Relaxed structures from a DFT study of F on C's site in SiC (P63mc)

They can include metastable forms and reference structures, such as a clean host or a free molecule. Learned potentials proposed many of the starting structures, and made any amorphous part.

A periodic cell (C47FSi48, charge +3), relaxed in r2SCAN:
96
Lattice="0 0 10.0772 9.2335 5.3309 0 0 10.6619 0" pbc="T T T"
F 0.003 10.625 1.847
C 1.546 2.66 1.877
C 4.609 2.662 1.888
C -0.001 5.338 1.887
C 3.08 5.33 1.877
C 6.158 5.341 1.876
C 1.528 7.992 1.876
C 4.622 7.993 1.886
C 7.685 7.99 1.876
C 3.073 10.671 1.876
C 6.154 10.664 1.877
C 7.701 13.323 1.877
Si 3.083 1.78 2.541
Si 4.591 4.428 2.531
Si 1.54 4.473 2.532
Si 3.098 7.09 2.53
Si 6.147 7.112 2.541
Si 4.639 9.761 2.531
Si 7.688 9.804 2.53
Si 6.129 12.423 2.531
Si 9.231 12.43 2.539
Si -0.001 2.066 2.618
Si 7.461 4.306 2.61
Si 1.764 9.64 2.607
C 3.079 1.779 4.42
C 1.539 4.443 4.416
C 4.615 4.443 4.415
C 7.692 4.442 4.416
C 3.076 7.107 4.415
C 6.151 7.11 4.42
C 9.232 7.112 4.418
C 1.538 9.772 4.414
C 4.615 9.774 4.415
C 7.692 9.775 4.415
C 6.154 12.438 4.415
C 9.232 12.435 4.419
Si -0.001 0 5.031
Si 4.621 2.669 5.05
Si 0 5.326 5.05
Si 3.078 5.332 5.049
Si 4.611 7.999 5.049
Si 6.154 10.663 5.048
Si 1.563 2.679 5.057
Si 6.133 5.345 5.054
Si 1.537 7.97 5.054
Si 7.67 8.01 5.056
Si 3.098 10.676 5.054
Si 7.695 13.301 5.054
C 0 0 6.921
C 1.54 2.672 6.932
C 4.616 2.665 6.929
C 0 5.332 6.929
C 3.078 5.331 6.93
C 6.151 5.328 6.93
C 1.543 7.993 6.93
C 4.617 7.996 6.929
C 7.694 8.002 6.932
C 3.083 10.659 6.93
C 6.155 10.662 6.929
C 7.689 13.324 6.93
Si 1.558 0.899 7.524
Si 7.678 6.23 7.525
Si 0 8.864 7.523
Si 0.001 3.562 7.557
Si 3.086 3.559 7.559
Si 6.15 3.55 7.556
Si 1.541 6.212 7.559
Si 4.611 6.223 7.558
Si 3.085 8.881 7.556
Si 6.149 8.889 7.559
Si 7.694 11.543 7.558
Si 4.624 11.553 7.559
C 1.552 0.897 9.453
C 0.002 3.561 9.452
C 3.077 3.553 9.454
C 6.151 3.551 9.451
C 1.54 6.222 9.454
C 4.621 6.22 9.454
C 7.683 6.227 9.455
C 0 8.869 9.451
C 3.083 8.883 9.451
C 6.159 8.884 9.454
C 4.615 11.55 9.454
C 7.696 11.553 9.453
Si 0.001 10.66 9.752
Si 1.535 2.686 10.058
Si 4.61 2.661 10.071
Si 0 5.34 10.071
Si 3.079 5.331 10.062
Si 6.141 5.317 10.058
Si 1.557 7.99 10.058
Si 4.623 7.993 10.071
Si 7.699 8.017 10.057
Si 3.093 10.649 10.058
Si 6.155 10.662 10.062
Si 7.674 13.32 10.058

A periodic cell (C47FSi48, charge +1), relaxed in r2SCAN:
96
Lattice="0 0 10.0772 9.2335 5.3309 0 0 10.6619 0" pbc="T T T"
Si 1.529 2.661 0.009
Si 4.617 2.67 0.007
Si 0.004 5.34 0.006
Si 3.081 5.325 0.005
Si 6.155 5.329 0.018
Si 4.624 8 0.006
Si 7.702 8.009 0.019
Si 6.172 10.674 0.004
Si 7.7 13.351 0.005
F 0.571 10.342 1.382
C 1.473 2.597 1.905
C 4.605 2.672 1.894
C 3.052 5.308 1.89
C 6.099 5.36 1.898
C 1.567 7.957 1.876
C 4.605 8.011 1.893
C 7.645 8.039 1.9
C 3.134 10.666 1.878
C 6.178 10.703 1.889
C 9.227 10.678 1.893
C 7.729 13.428 1.901
Si 3.063 1.777 2.529
Si 1.509 4.423 2.525
Si 4.591 4.44 2.53
Si 3.092 7.07 2.523
Si 6.124 7.131 2.531
Si 1.768 9.647 2.538
Si 4.666 9.79 2.523
Si 7.69 9.805 2.531
Si 6.165 12.489 2.526
Si 9.231 12.46 2.527
Si 7.616 4.567 2.623
Si 9.089 7.121 2.625
C 3.069 1.79 4.418
C 1.531 4.452 4.415
C 4.606 4.452 4.423
C 3.077 7.111 4.413
C 6.147 7.119 4.427
C 1.528 9.787 4.373
C 4.62 9.783 4.413
C 7.688 9.786 4.424
C 9.224 12.45 4.416
C 6.149 12.452 4.416
C 7.662 4.451 4.479
C 9.216 7.139 4.483
Si 4.613 2.678 5.045
Si 3.071 5.335 5.046
Si 9.214 5.347 5.037
Si 1.535 7.988 5.027
Si 4.612 8.006 5.046
Si 3.091 10.68 5.028
Si 6.156 10.676 5.046
Si 9.228 10.67 5.045
Si 7.68 13.328 5.049
Si 1.538 2.69 5.051
Si 6.13 5.348 5.069
Si 7.673 8.019 5.07
C 1.544 2.686 6.927
C 4.618 2.674 6.933
C 0 5.337 6.933
C 3.082 5.336 6.934
C 1.549 7.997 6.905
C 4.618 8.003 6.932
C 0.014 10.662 6.932
C 3.09 10.665 6.906
C 6.161 10.668 6.933
C 7.687 13.324 6.925
C 6.151 5.342 6.952
C 7.69 8.005 6.953
Si 1.574 0.913 7.51
Si 0.003 8.855 7.509
Si 3.083 8.89 7.545
Si 0.003 3.564 7.568
Si 3.083 3.563 7.569
Si 6.156 3.559 7.566
Si 1.544 6.218 7.553
Si 4.614 6.23 7.573
Si 7.691 6.228 7.551
Si 6.152 8.895 7.572
Si 4.629 11.559 7.553
Si 7.698 11.556 7.568
C 1.549 6.214 9.447
C 0.017 8.848 9.392
C 3.088 8.889 9.444
C 1.59 11.569 9.393
C 4.635 11.558 9.448
C 0.002 3.558 9.464
C 3.075 3.55 9.467
C 6.159 3.562 9.462
C 4.625 6.224 9.466
C 7.728 6.209 9.486
C 6.163 8.889 9.465
C 7.706 11.568 9.466
Si 0.071 10.63 9.759
Si 1.562 7.978 10.052
Si 3.113 10.664 10.055

A periodic cell (C47FSi48, charge -1), relaxed in r2SCAN:
96
Lattice="0 0 10.0772 9.2335 5.3309 0 0 10.6619 0" pbc="T T T"
Si 1.517 2.626 0.024
Si 4.594 2.656 0.013
Si 9.024 5.228 0.048
Si 3.046 5.317 0.017
Si 4.601 7.982 0.008
Si 3.048 10.644 0.033
Si 6.139 10.648 0.019
Si 9.212 10.667 0.001
C 7.63 7.97 1.833
C 1.619 2.677 1.868
C 3.041 5.34 1.898
C 6.078 5.333 1.854
C 0.004 5.396 1.859
C 1.531 8.039 1.895
C 4.613 7.992 1.895
C 3.187 10.639 1.914
C 6.199 10.652 1.902
C 4.622 13.326 1.896
C 7.67 13.289 1.858
Si 7.647 4.441 2.293
F 0.683 10.858 2.351
Si 1.466 4.428 2.548
Si 4.576 4.436 2.513
Si 3.078 7.096 2.521
Si 6.145 7.092 2.497
Si 7.786 9.738 2.541
Si 4.697 9.761 2.531
Si 3.098 12.429 2.52
Si 6.151 12.424 2.514
Si 9.222 12.463 2.504
Si 0.008 2.422 2.728
Si 1.808 9.699 2.652
C 7.735 15.125 4.288
C 1.553 4.449 4.445
C 4.619 4.437 4.407
C 0.009 7.11 4.405
C 3.087 7.1 4.418
C 6.164 7.109 4.401
C 4.635 9.771 4.432
C 7.687 9.787 4.436
C 3.077 12.429 4.428
C 6.157 12.446 4.408
C 0.006 1.805 4.471
C 1.601 9.736 4.481
Si 0.002 5.328 5.044
Si 3.088 5.325 5.045
Si 6.178 5.325 4.984
Si 4.628 7.992 5.038
Si 0.018 10.662 4.996
Si 6.16 10.673 5.05
Si 4.619 13.326 5.037
Si 7.704 13.347 4.988
Si 1.552 2.672 5.089
Si 1.552 7.967 5.067
Si 7.689 8.015 5.069
Si 3.107 10.664 5.087
C 3.071 5.319 6.932
C 6.15 5.317 6.887
C 1.536 7.977 6.94
C 4.608 7.989 6.926
C 7.677 7.999 6.942
C 6.134 10.662 6.935
C 9.226 10.656 6.934
C 4.606 13.319 6.928
C 7.683 13.327 6.891
C 9.216 15.975 6.905
C 1.534 2.646 6.974
C 3.066 10.659 6.971
Si 4.607 6.208 7.545
Si 7.675 6.209 7.531
Si 7.679 11.545 7.544
Si 6.147 14.209 7.543
Si 9.218 14.199 7.542
Si 3.073 3.545 7.579
Si 1.533 6.206 7.571
Si 3.071 8.873 7.574
Si 6.138 8.886 7.568
Si 9.223 8.879 7.579
Si 1.499 11.52 7.609
Si 4.605 11.549 7.585
C 6.137 3.543 9.442
C 4.575 6.212 9.435
C 7.621 6.217 9.403
C 7.664 11.524 9.428
C 9.201 14.158 9.423
C 3.057 3.537 9.462
C 1.523 6.212 9.457
C 3.062 8.874 9.465
C 6.126 8.882 9.452
C 9.216 8.873 9.47
C 1.44 11.481 9.542
C 4.588 11.542 9.473
Si 6.098 5.332 10.053
Si 1.518 7.993 10.075
Si 7.661 7.979 10.063
Si 7.667 13.28 10.057

A periodic cell (C47FSi48, atomic moments summing to 0.3 μB), relaxed in r2SCAN:
96
Lattice="0 0 10.0772 9.2335 5.3309 0 0 10.6619 0" pbc="T T T"
Si 1.511 2.64 0.021
Si 4.596 2.659 0.007
Si 9.034 5.233 0.02
Si 3.051 5.322 0.004
Si 4.602 7.985 0.004
Si 3.05 10.647 0.027
Si 6.137 10.651 0.005
Si 9.214 10.656 0.003
C 1.582 2.708 1.899
C 4.618 2.671 1.892
C 0.005 5.348 1.889
C 3.061 5.348 1.89
C 6.086 5.341 1.854
C 1.529 8.03 1.894
C 4.621 7.996 1.893
C 7.676 7.995 1.872
C 3.173 10.657 1.912
C 6.18 10.658 1.891
C 7.674 13.278 1.858
Si 7.638 4.427 2.312
F 0.676 10.926 2.352
Si 4.591 4.442 2.517
Si 1.536 4.467 2.535
Si 3.087 7.105 2.525
Si 6.148 7.096 2.51
Si 4.678 9.765 2.533
Si 7.711 9.783 2.526
Si 3.099 12.443 2.535
Si 6.146 12.432 2.518
Si 9.222 12.451 2.518
Si 0.021 2.106 2.645
Si 1.819 9.683 2.66
C 7.729 15.122 4.297
C 1.545 4.446 4.43
C 4.618 4.438 4.407
C 0.008 7.108 4.411
C 3.084 7.1 4.419
C 6.159 7.111 4.404
C 4.63 9.773 4.43
C 7.692 9.781 4.419
C 3.075 12.433 4.434
C 6.154 12.442 4.409
C 0.001 1.806 4.459
C 1.589 9.743 4.48
Si 4.62 2.666 5.044
Si 0.002 5.331 5.044
Si 3.086 5.325 5.048
Si 6.174 5.326 4.992
Si 4.623 7.993 5.044
Si 0.01 10.658 5.016
Si 6.159 10.67 5.049
Si 7.7 13.344 4.995
Si 1.551 2.675 5.08
Si 1.551 7.968 5.071
Si 7.682 8.014 5.058
Si 3.104 10.666 5.091
C 4.606 2.659 6.931
C 3.067 5.319 6.933
C 6.149 5.32 6.892
C 1.536 7.979 6.943
C 4.608 7.991 6.929
C 7.68 8.001 6.933
C 6.14 10.661 6.933
C 9.226 10.656 6.93
C 7.683 13.327 6.896
C 9.216 15.979 6.912
C 1.53 2.65 6.966
C 3.066 10.66 6.972
Si 6.148 3.55 7.543
Si 4.607 6.211 7.545
Si 7.673 6.215 7.531
Si 7.683 11.546 7.546
Si 9.22 14.198 7.54
Si 3.071 3.545 7.576
Si 1.53 6.208 7.572
Si 3.071 8.875 7.575
Si 6.141 8.884 7.566
Si 9.222 8.882 7.57
Si 1.503 11.527 7.606
Si 4.607 11.55 7.58
C 6.138 3.546 9.443
C 4.577 6.214 9.436
C 7.621 6.228 9.41
C 7.67 11.524 9.435
C 9.203 14.16 9.422
C 3.055 3.538 9.466
C 1.52 6.213 9.464
C 3.063 8.877 9.467
C 6.134 8.881 9.458
C 9.217 8.876 9.464
C 1.446 11.493 9.543
C 4.591 11.544 9.47
Si 6.101 5.332 10.052
Si 1.519 7.996 10.073
Si 7.672 7.986 10.064
Si 7.668 13.286 10.056

A periodic cell (C47FSi48, charge +2, atomic moments summing to 0.4 μB), relaxed in r2SCAN:
96
Lattice="0 0 10.0772 9.2335 5.3309 0 0 10.6619 0" pbc="T T T"
Si 0.002 5.333 -0.001
Si 4.622 7.993 0
Si 3.087 10.65 0
Si 4.614 13.322 0.001
F 8.871 5.223 1.583
C 1.568 2.675 1.885
C 0.009 5.336 1.89
C 3.081 5.335 1.883
C 6.131 5.333 1.876
C 1.542 7.996 1.887
C 4.631 7.995 1.89
C 7.705 7.983 1.883
C 3.119 10.674 1.889
C 6.17 10.654 1.884
C 4.62 13.325 1.891
C 7.696 13.311 1.875
Si 4.593 4.434 2.526
Si 1.552 4.474 2.532
Si 0.007 7.106 2.533
Si 3.099 7.099 2.53
Si 6.155 7.106 2.532
Si 4.653 9.765 2.532
Si 7.702 9.792 2.528
Si 3.097 12.44 2.54
Si 6.142 12.419 2.526
Si 0.031 2.04 2.631
Si 7.501 4.333 2.551
Si 1.777 9.669 2.634
C 0.012 1.792 4.44
C 1.549 4.443 4.42
C 4.622 4.441 4.413
C 0.011 7.106 4.418
C 3.088 7.104 4.418
C 6.162 7.11 4.416
C 4.63 9.775 4.422
C 7.702 9.775 4.415
C 3.087 12.438 4.426
C 6.162 12.438 4.414
C 7.709 15.11 4.38
C 1.571 9.764 4.456
Si 0.009 5.328 5.048
Si 6.148 5.34 5.037
Si 4.621 7.999 5.048
Si 0.017 10.66 5.022
Si 6.165 10.664 5.05
Si 4.628 13.329 5.048
Si 7.705 13.311 5.037
Si 1.572 2.678 5.066
Si 3.088 5.33 5.05
Si 1.553 7.971 5.062
Si 7.681 8.012 5.057
Si 3.111 10.672 5.071
C 1.546 2.665 6.944
C 0.004 5.329 6.931
C 3.081 5.327 6.933
C 6.155 5.326 6.915
C 1.547 7.988 6.937
C 4.621 7.996 6.931
C 7.696 8.003 6.929
C 3.086 10.662 6.948
C 6.158 10.662 6.933
C 4.621 13.326 6.931
C 7.694 13.325 6.918
C 9.232 15.99 6.914
Si 7.678 6.228 7.519
Si 0.003 8.865 7.525
Si 1.547 11.551 7.545
Si 0.004 3.558 7.56
Si 3.089 3.555 7.565
Si 1.544 6.211 7.565
Si 4.616 6.22 7.553
Si 3.086 8.88 7.564
Si 6.155 8.888 7.562
Si 7.698 11.545 7.555
Si 4.627 11.554 7.568
Si 6.156 14.213 7.551
C 4.612 6.219 9.448
C 7.668 6.227 9.418
C 6.155 14.212 9.448
C 9.229 14.195 9.435
C 3.078 3.549 9.459
C 0.004 3.554 9.456
C 1.538 6.221 9.459
C 3.081 8.883 9.459
C 6.16 8.881 9.457
C 1.527 11.542 9.477
C 4.615 11.549 9.46
C 7.696 11.545 9.45
Si 9.194 5.314 9.822
Si 1.537 2.674 10.071
Si 3.075 5.33 10.072
Si 6.133 5.323 10.055
Si 1.55 7.994 10.07
Si 7.699 8.003 10.062
Si 6.156 10.657 10.072
Si 7.68 13.312 10.057

A periodic cell (C47FSi48, charge +3), relaxed in r2SCAN:
96
Lattice="0 0 10.0772 9.2335 5.3309 0 0 10.6619 0" pbc="T T T"
C 1.548 2.67 1.89
C 4.616 2.666 1.886
C 0 5.331 1.89
C 3.079 5.33 1.886
C 6.156 5.33 1.889
C 1.538 7.996 1.886
C 4.618 7.996 1.886
C 7.687 8 1.894
C 0 10.653 1.895
C 3.078 10.661 1.89
C 6.155 10.66 1.886
C 7.696 13.327 1.886
Si 0.001 1.778 2.229
Si 4.614 4.44 2.511
Si 1.54 4.458 2.502
Si 3.077 7.107 2.505
Si 6.14 7.099 2.502
Si 1.552 9.763 2.501
Si 4.618 9.771 2.512
Si 7.692 9.789 2.502
Si 3.092 12.431 2.501
Si 6.154 12.438 2.505
Si 9.232 12.44 2.512
Si 7.68 15.094 2.502
F 0.016 1.802 4.387
C 1.532 4.445 4.403
C 4.621 4.444 4.409
C 7.687 4.446 4.403
C 0 7.103 4.41
C 3.079 7.106 4.403
C 6.157 7.098 4.403
C 1.548 9.776 4.402
C 4.613 9.775 4.41
C 7.702 9.779 4.403
C 3.076 12.43 4.403
C 6.154 12.44 4.403
Si 3.103 5.346 5.047
Si 1.544 7.965 5.047
Si 4.59 8.008 5.048
Si 6.133 10.68 5.047
Si 4.642 13.34 5.046
Si 7.692 13.296 5.048
Si 1.769 2.798 5.129
Si 0.001 5.342 5.055
Si 6.146 5.325 5.055
Si 7.456 8.135 5.133
Si 0.001 10.375 5.138
Si 3.089 10.656 5.054
C 0.002 0.01 6.932
C 1.53 2.659 6.93
C 0.001 5.335 6.927
C 3.079 5.332 6.926
C 6.152 5.328 6.927
C 1.541 7.994 6.926
C 4.616 7.995 6.926
C 7.706 7.99 6.93
C 3.083 10.659 6.926
C 6.157 10.663 6.925
C 4.62 13.326 6.926
C 7.694 13.325 6.926
Si 0.003 3.577 7.562
Si 3.106 3.568 7.573
Si 1.544 6.219 7.566
Si 4.616 6.221 7.566
Si 7.676 6.207 7.562
Si 0.002 8.852 7.575
Si 3.079 8.882 7.566
Si 6.131 8.9 7.574
Si 1.562 11.539 7.562
Si 7.694 11.55 7.566
Si 4.62 11.552 7.565
Si 6.158 14.213 7.566
C 0.003 3.555 9.448
C 7.696 6.219 9.448
C 1.543 11.55 9.447
C 3.084 3.557 9.455
C 1.542 6.219 9.453
C 4.619 6.22 9.454
C 0.003 8.881 9.458
C 3.08 8.886 9.454
C 6.155 8.887 9.457
C 4.619 11.551 9.453
C 7.697 11.55 9.454
C 6.158 14.216 9.453
Si 1.548 2.67 10.041
Si 7.69 8 10.042
Si 0.002 10.655 10.042
Si 0.002 5.338 10.073
Si 3.079 5.337 10.075
Si 6.15 5.327 10.073
Si 1.546 7.992 10.076
Si 4.612 7.993 10.075
Si 3.086 10.658 10.073
Si 6.157 10.669 10.075
Si 4.624 13.324 10.075
Si 7.69 13.323 10.075

A periodic cell (C47FSi48, charge -1), relaxed in r2SCAN:
96
Lattice="0 0 10.0772 9.2335 5.3309 0 0 10.6619 0" pbc="T T T"
Si 0.015 0.022 0.015
Si 1.548 8 0.002
Si 4.625 8.005 -0.001
Si 7.721 7.999 0.012
Si 6.163 10.666 0
Si 7.705 13.328 0.001
C 1.644 2.727 1.78
C 0.03 0.044 1.923
C 0.012 5.339 1.867
C 6.176 5.341 1.886
C 3.11 5.357 1.859
C 1.554 8.008 1.891
C 4.64 8.005 1.886
C 7.747 8.001 1.921
C 3.089 10.668 1.868
C 6.173 10.668 1.888
C 4.654 13.342 1.859
C 7.712 13.342 1.888
Si 0.173 1.88 2.523
Si 1.572 4.475 2.472
Si 4.633 4.452 2.505
Si 7.713 4.46 2.528
Si 0.011 7.111 2.514
Si 3.093 7.123 2.519
Si 6.182 7.113 2.526
Si 1.547 9.79 2.523
Si 4.624 9.781 2.513
Si 7.713 9.773 2.521
Si 6.174 12.442 2.519
Si 3.121 12.452 2.472
C 4.602 4.434 4.396
C 1.546 4.476 4.361
C 3.048 7.12 4.412
C 6.071 7.081 4.408
C 1.52 9.788 4.415
C 4.587 9.774 4.403
C 7.701 9.759 4.409
C 3.106 12.43 4.361
C 6.144 12.403 4.412
C 9.219 12.417 4.405
C 7.632 15.038 4.413
Si 1.55 2.676 4.862
F 8.581 6.719 4.909
Si 0.004 5.312 5.027
Si 3.075 5.338 5.02
Si 6.124 5.311 5.037
Si 3.061 10.675 5.027
Si 4.617 13.321 5.02
Si 7.68 13.28 5.05
Si 1.506 7.992 5.051
Si 4.58 8.01 5.053
Si 6.135 10.627 5.053
Si 7.359 8.122 5.198
Si 9.168 15.676 5.188
C 1.506 2.647 6.811
C 3.069 5.33 6.898
C 6.151 5.326 6.925
C 1.534 7.982 6.935
C 4.59 7.993 6.937
C 9.228 10.649 6.915
C 3.064 10.663 6.915
C 6.141 10.667 6.937
C 4.61 13.32 6.898
C 7.681 13.306 6.935
C 7.652 7.996 6.996
C 9.212 15.948 6.993
Si 1.517 0.895 7.522
Si 3.061 3.544 7.476
Si 1.541 6.209 7.547
Si 4.605 6.221 7.545
Si 9.231 8.861 7.523
Si 4.609 11.556 7.548
Si 6.151 14.203 7.545
Si 7.69 6.214 7.591
Si 3.067 8.879 7.555
Si 6.123 8.892 7.563
Si 7.684 11.542 7.555
Si 9.224 14.181 7.573
C 1.548 0.903 9.424
C 0.019 3.556 9.425
C 3.104 3.569 9.383
C 1.548 6.225 9.442
C 4.632 6.229 9.441
C 3.083 8.893 9.45
C 7.705 11.55 9.45
C 4.624 11.555 9.443
C 6.172 14.221 9.441
C 7.701 6.222 9.473
C 0.011 8.885 9.473
C 6.162 8.894 9.468
Si 1.577 2.688 10.013
Si 4.63 2.675 10.045
Si 3.094 5.338 10.045
Si 0.012 5.33 10.057
Si 6.164 5.334 10.075
Si 3.081 10.672 10.058

A periodic cell (C47FSi48, atomic moments summing to 0.3 μB), relaxed in r2SCAN:
96
Lattice="0 0 10.0772 9.2335 5.3309 0 0 10.6619 0" pbc="T T T"
Si 0.013 0.019 0.015
Si 6.161 5.333 0
Si 1.547 7.998 0.004
Si 4.622 8.003 0.002
Si 7.718 7.999 0.013
Si 6.161 10.667 0.003
Si 7.702 13.327 0.003
C 1.641 2.725 1.787
C 0.026 0.045 1.926
C 0.011 5.338 1.87
C 6.175 5.341 1.89
C 3.109 5.357 1.859
C 1.552 8.009 1.892
C 4.637 8.007 1.887
C 7.746 7.998 1.923
C 3.088 10.668 1.872
C 6.172 10.667 1.89
C 4.654 13.341 1.86
C 7.713 13.339 1.888
Si 0.168 1.877 2.512
Si 1.573 4.477 2.47
Si 4.631 4.451 2.502
Si 7.711 4.455 2.523
Si 0.011 7.111 2.512
Si 3.092 7.124 2.513
Si 6.176 7.116 2.521
Si 1.545 9.79 2.518
Si 4.624 9.782 2.512
Si 7.712 9.773 2.516
Si 6.174 12.442 2.513
Si 3.123 12.452 2.471
C 4.606 4.437 4.396
C 1.553 4.482 4.361
C 3.051 7.121 4.408
C 6.078 7.09 4.412
C 7.701 9.749 4.413
C 1.514 9.793 4.418
C 4.592 9.773 4.407
C 3.114 12.433 4.361
C 6.148 12.405 4.408
C 9.22 12.421 4.407
C 7.641 15.04 4.415
Si 1.566 2.685 4.857
F 8.594 6.725 4.9
Si 0.008 5.315 5.028
Si 3.078 5.341 5.019
Si 6.125 5.312 5.041
Si 1.515 7.985 5.046
Si 4.57 8.007 5.046
Si 6.133 10.642 5.047
Si 3.066 10.677 5.029
Si 4.622 13.323 5.019
Si 7.675 13.276 5.045
Si 7.399 8.096 5.18
Si 9.166 15.705 5.176
C 1.499 2.642 6.812
C 3.07 5.33 6.899
C 6.148 5.325 6.925
C 1.528 7.984 6.931
C 4.593 7.996 6.933
C 3.067 10.661 6.913
C 6.14 10.66 6.932
C 9.228 10.652 6.912
C 4.612 13.32 6.899
C 7.684 13.306 6.932
C 7.65 7.997 6.986
C 9.213 15.947 6.985
Si 1.524 0.888 7.525
Si 3.062 3.545 7.484
Si 1.538 6.208 7.549
Si 9.228 8.872 7.525
Si 4.606 11.554 7.55
Si 4.607 6.219 7.55
Si 7.68 6.209 7.591
Si 3.063 8.882 7.557
Si 6.122 8.893 7.583
Si 7.685 11.538 7.556
Si 6.151 14.206 7.55
Si 9.224 14.18 7.59
C 1.546 0.901 9.426
C 0.015 3.554 9.426
C 3.097 3.565 9.385
C 1.546 6.223 9.443
C 4.629 6.229 9.443
C 3.081 8.89 9.45
C 4.623 11.554 9.444
C 7.701 11.55 9.449
C 6.17 14.22 9.443
C 7.7 6.222 9.473
C 0.008 8.885 9.478
C 6.161 8.891 9.474
Si 1.572 2.685 10.016
Si 4.627 2.674 10.047
Si 3.091 5.335 10.046
Si 0.007 5.331 10.059
Si 3.08 10.668 10.059

A periodic cell (C47FSi48, charge +2, atomic moments summing to 0.4 μB), relaxed in r2SCAN:
96
Lattice="0 0 10.0772 9.2335 5.3309 0 0 10.6619 0" pbc="T T T"
Si 6.151 5.327 -0.001
Si 1.542 7.99 0.006
Si 4.61 7.995 0.006
Si 6.152 10.666 0.006
Si 7.69 13.321 0.006
C 0.004 0.005 1.894
C 1.567 2.681 1.852
C 0 5.33 1.889
C 3.084 5.334 1.884
C 6.159 5.332 1.891
C 1.539 7.997 1.893
C 4.621 7.996 1.892
C 7.701 7.996 1.894
C 3.077 10.661 1.889
C 6.157 10.659 1.893
C 4.623 13.329 1.884
C 7.696 13.329 1.893
Si 0.031 1.794 2.277
Si 4.618 4.442 2.514
Si 7.687 4.439 2.511
Si 1.546 4.459 2.496
Si 3.078 7.11 2.515
Si 6.149 7.102 2.511
Si 1.546 9.767 2.514
Si 4.617 9.771 2.518
Si 7.694 9.781 2.513
Si 3.095 12.435 2.496
Si 6.157 12.437 2.515
Si 9.232 12.439 2.518
F 0.263 1.931 4.127
C 4.618 4.442 4.412
C 1.544 4.456 4.4
C 3.069 7.11 4.41
C 6.13 7.093 4.409
C 1.539 9.769 4.415
C 4.606 9.771 4.415
C 7.692 9.774 4.415
C 3.092 12.435 4.4
C 6.152 12.429 4.41
C 9.227 12.429 4.415
C 7.67 15.088 4.41
Si 3.098 5.349 5.042
Si 1.534 7.971 5.05
Si 4.582 8.002 5.05
Si 3.079 10.658 5.049
Si 6.132 10.67 5.049
Si 9.232 10.663 5.049
Si 4.643 13.334 5.042
Si 7.683 13.292 5.049
Si 1.743 2.782 5.088
Si 6.146 5.324 5.054
Si 7.442 8.117 5.157
Si 9.213 15.713 5.158
C 1.524 2.656 6.904
C 3.077 5.332 6.923
C 6.151 5.327 6.93
C 1.534 7.99 6.932
C 4.607 7.996 6.932
C 3.075 10.659 6.926
C 6.148 10.659 6.931
C 9.23 10.659 6.926
C 4.618 13.324 6.923
C 7.69 13.318 6.932
C 7.682 7.994 6.963
C 9.226 15.981 6.963
Si 3.097 3.563 7.556
Si 1.539 6.214 7.565
Si 4.614 6.221 7.566
Si 7.678 6.209 7.569
Si 3.07 8.881 7.567
Si 6.125 8.896 7.585
Si 9.229 8.895 7.555
Si 1.546 11.539 7.555
Si 7.688 11.544 7.567
Si 4.614 11.551 7.565
Si 6.156 14.211 7.566
Si 9.229 14.182 7.586
C 1.541 0.89 9.442
C 0.004 3.553 9.442
C 3.089 3.559 9.439
C 1.54 6.217 9.455
C 4.619 6.221 9.455
C 7.694 6.218 9.454
C 0 8.874 9.469
C 3.075 8.883 9.457
C 6.147 8.889 9.469
C 7.693 11.547 9.457
C 4.616 11.55 9.455
C 6.159 14.215 9.455
Si 1.556 2.674 10.033
Si 3.08 5.335 10.072
Si 7.688 8 10.051
Si 0.001 10.653 10.052
Si 3.08 10.658 10.073
Si 9.232 10.665 10.073
Si 4.623 13.326 10.072

A periodic cell (C47FSi48, charge +3), relaxed in r2SCAN:
96
Lattice="0 0 10.0772 9.2335 5.3309 0 0 10.6619 0" pbc="T T T"
Si 4.613 2.668 0.011
Si 3.071 5.34 0.01
Si 6.14 5.331 0.007
Si 1.537 7.995 0.011
Si 4.602 7.998 0.011
Si 3.075 10.662 0.006
Si 6.146 10.675 0.012
Si 9.225 10.673 0.006
Si 7.678 13.327 0.013
C 1.542 2.677 1.89
C 4.605 2.67 1.899
C 3.068 5.333 1.898
C 6.147 5.336 1.902
C 9.225 5.332 1.902
C 1.529 8.002 1.899
C 4.61 8.001 1.9
C 7.681 8.005 1.899
C 3.068 10.666 1.901
C 6.148 10.665 1.9
C 9.225 10.667 1.899
C 7.688 13.335 1.901
Si 9.23 7.119 2.193
Si 4.604 4.445 2.525
Si 7.673 4.44 2.514
Si 1.53 4.463 2.517
Si 3.068 7.111 2.518
Si 6.134 7.105 2.513
Si 1.542 9.769 2.512
Si 4.609 9.777 2.524
Si 7.686 9.794 2.513
Si 3.081 12.435 2.516
Si 6.145 12.444 2.518
Si 9.223 12.445 2.525
C 3.06 1.777 4.417
C 1.527 4.448 4.418
C 4.613 4.449 4.423
C 7.68 4.453 4.417
C 3.073 7.109 4.415
C 6.156 7.106 4.415
C 1.538 9.775 4.415
C 4.6 9.781 4.423
C 7.687 9.787 4.416
C 6.142 12.447 4.416
C 9.224 12.435 4.424
F 0.099 1.905 4.461
Si 4.625 2.681 5.057
Si 1.709 2.778 5.117
Si 3.09 5.347 5.057
Si 6.137 5.332 5.067
Si 1.538 7.961 5.059
Si 4.579 8.014 5.06
Si 7.438 8.153 5.15
Si 3.076 10.664 5.065
Si 6.119 10.689 5.059
Si 9.229 10.673 5.064
Si 7.68 13.294 5.06
Si 9.228 15.668 5.164
C 1.521 2.664 6.931
C 4.608 2.669 6.937
C 3.071 5.336 6.937
C 6.143 5.331 6.937
C 9.222 5.338 6.942
C 1.532 7.995 6.938
C 4.605 8 6.938
C 7.691 7.998 6.938
C 3.071 10.664 6.937
C 6.144 10.668 6.938
C 9.225 10.669 6.936
C 7.684 13.327 6.939
Si 3.091 3.57 7.579
Si 6.146 3.553 7.578
Si 1.535 6.22 7.578
Si 4.606 6.225 7.577
Si 7.664 6.213 7.567
Si 3.068 8.888 7.578
Si 6.117 8.906 7.588
Si 9.228 8.909 7.566
Si 1.549 11.545 7.566
Si 4.608 11.558 7.578
Si 7.684 11.551 7.578
Si 9.226 14.18 7.592
C 1.532 0.892 9.451
C 3.076 3.561 9.462
C 6.149 3.559 9.466
C 1.533 6.223 9.466
C 4.61 6.225 9.465
C 7.685 6.224 9.452
C 3.07 8.889 9.466
C 6.143 8.894 9.468
C 9.227 8.892 9.451
C 4.608 11.556 9.466
C 7.687 11.555 9.465
C 9.226 14.214 9.471
Si 1.541 2.676 10.04
Si 9.224 5.327 10.044
Si 7.679 8.007 10.042
